Relaxed surfaces of EuZn2P2 (P-3m1)

Miller indices refer to the conventional cell with roughly a = 4.1 Å, c = 6.9 Å. A slab's termination, or an adsorbate's site, needn't be the most stable one. Unless it was free, the lattice is the bulk crystal's, which may come from another functional.

A (0001) slab (2 Eu, 4 P and 4 Zn atoms, net moment 14 μB), relaxed in r2SCAN:
10
Lattice="4.0594 0 0 -2.0297 3.5155 0 0 0 27.4025" pbc="T T F"
Zn 2.03 1.172 7.949
P 0 2.344 8.283
Eu 0 0 10.257
P 2.03 1.172 12.112
Zn 0 2.344 12.78
Zn 2.03 1.172 14.622
P 0 2.344 15.29
Eu 0 0 17.146
P 2.03 1.172 19.12
Zn 0 2.344 19.454

A (10-11) slab (4 Eu, 8 P and 8 Zn atoms, net moment 28 μB), relaxed in r2SCAN:
20
Lattice="4.0594 0 0 2.0297 7.7354 0 0 0 26.7338" pbc="T T F"
Zn 2.03 1.733 8.278
P 4.059 0.562 8.418
Eu 4.059 6.167 8.654
P 2.03 3.996 8.821
Zn 4.059 2.972 9.689
Zn 4.059 0.137 10.832
P 4.059 6.737 11.581
Eu 2.03 4.549 11.806
P 4.059 2.347 12.022
Zn 2.03 1.223 12.748
Zn 4.059 6.259 13.986
P 2.03 5.135 14.712
Eu 4.059 2.933 14.928
P 2.03 0.745 15.153
Zn 2.03 7.345 15.901
Zn 2.03 4.51 17.045
P 4.059 3.486 17.913
Eu 2.03 1.315 18.08
P 2.03 6.92 18.315
Zn 4.059 5.749 18.455
